Relaxed structures from a DFT study of the aqueous cleavage of the Si-Si bond of Si(SiH3)3-SiH3 (a cluster model of silicon) by HF2⁻; 3 further explicit waters

They can include metastable forms and fragments. Learned potentials proposed many of the starting structures.

The reactants' complex (2 F, 19 H, 3 O and 5 Si atoms, charge -1, singlet), relaxed in B3LYP-D4 in a continuum of water:
29
pbc="F F F"
Si 0.944 2.646 -0.143
Si 1.595 0.641 0.886
Si -0.196 -0.793 1.37
Si 3.104 -0.47 -0.522
Si 2.683 1.164 2.896
F -1.754 -2.611 -2.728
F -3.371 -2.974 -1.158
O -4.013 -0.803 0.234
O -0.724 -0.156 -2.699
O -2.398 1.206 -0.894
H 0.486 2.422 -1.537
H -0.14 3.31 0.625
H 2.116 3.563 -0.182
H -1.288 -0.066 2.067
H 0.293 -1.871 2.274
H -0.736 -1.428 0.144
H 3.565 -1.743 0.094
H 2.441 -0.789 -1.817
H 4.292 0.379 -0.799
H 3.851 2.048 2.642
H 1.759 1.865 3.827
H 3.167 -0.075 3.562
H -3.772 -1.632 -0.248
H -1.785 0.734 -1.5
H -3.727 -0.954 1.147
H -1.071 -1.081 -2.712
H 0.191 -0.236 -2.392
H -2.56 -2.795 -1.944
H -2.95 0.499 -0.495

The products' complex (2 F, 19 H, 3 O and 5 Si atoms, charge -1, singlet), relaxed in B3LYP-D4 in a continuum of water:
29
pbc="F F F"
Si -1.833 0.302 -2.464
Si -0.177 0.845 -0.894
Si 1.585 -0.673 -0.601
Si -0.787 2.249 0.881
Si 3.176 3.225 -0.25
F 0.673 2.018 -1.848
F -1.171 -0.53 0.24
O -0.993 -4.057 2.18
O -1.71 -3.077 -0.281
O -0.689 -1.305 2.81
H -3.196 0.507 -1.901
H -1.738 -1.13 -2.864
H -1.745 1.111 -3.714
H 1.944 -0.809 0.837
H 1.193 -2.029 -1.081
H 2.827 -0.293 -1.332
H -0.385 3.67 0.68
H -0.171 1.795 2.158
H -2.263 2.235 1.08
H 2.263 4.34 -0.592
H 3.682 2.577 -1.483
H 4.33 3.767 0.514
H -0.844 -0.964 1.902
H -1.276 -3.794 1.268
H -1.779 -4.46 2.579
H -1.107 -3.357 -0.986
H -1.506 -2.119 -0.142
H -0.779 -2.277 2.707
H 2.475 2.232 0.597

An intermediate (2 F, 19 H, 3 O and 5 Si atoms, charge -1, singlet), relaxed in B3LYP-D4 in a continuum of water:
29
pbc="F F F"
Si 0.917 2.209 -0.808
Si -0.278 1.168 0.912
Si -2.304 2.449 0.308
Si -1.423 -0.832 0.509
Si -0.296 2.114 3.05
F 1.348 0.134 1.429
F 1.884 -3.699 0.167
O 2.392 -1.437 -0.297
O 0.957 -1.278 -2.587
O 0.1 -3.804 -1.9
H 2.302 1.708 -1.034
H 0.183 2.062 -2.099
H 1.019 3.671 -0.54
H -2.067 3.904 0.028
H -3.362 2.454 1.373
H -3.024 1.956 -0.914
H -1.736 -0.952 -0.943
H -0.719 -2.08 0.912
H -2.731 -0.816 1.225
H 0.949 1.934 3.849
H -0.555 3.581 2.968
H -1.414 1.532 3.847
H 2.125 -2.658 -0.011
H 1.892 -1.256 -1.137
H 1.998 -0.824 0.395
H 0.562 -2.173 -2.444
H 0.205 -0.666 -2.583
H 0.352 -4.499 -2.527
H 0.724 -3.902 -1.146

An intermediate (2 F, 19 H, 3 O and 5 Si atoms, charge -1, singlet), relaxed in B3LYP-D4 in a continuum of water:
29
pbc="F F F"
Si -2.514 0.157 -2.791
Si -2.292 -0.886 -0.696
Si -0.097 -1.57 -0.198
Si -3.36 0.235 1.074
Si -0.336 2.279 -0.268
F -3.158 -2.315 -0.853
F 2.457 0.31 2.977
O 3.777 -0.335 -0.521
O 3.453 -1.922 1.717
O 2.658 1.623 1.005
H -1.189 0.399 -3.418
H -3.293 -0.726 -3.706
H -3.239 1.449 -2.682
H -0.019 -3.058 -0.186
H 0.327 -1.079 1.137
H 0.863 -1.072 -1.217
H -4.09 1.436 0.593
H -2.39 0.649 2.12
H -4.355 -0.676 1.711
H -1.109 0.954 -0.477
H -1.499 3.017 0.383
H -0.566 2.796 -1.683
H 2.52 0.921 2.108
H 3.669 -1.006 0.198
H 3.158 -0.611 -1.215
H 3.046 -1.216 2.265
H 2.77 -2.606 1.641
H 1.749 1.863 0.63
H 3.059 0.988 0.352
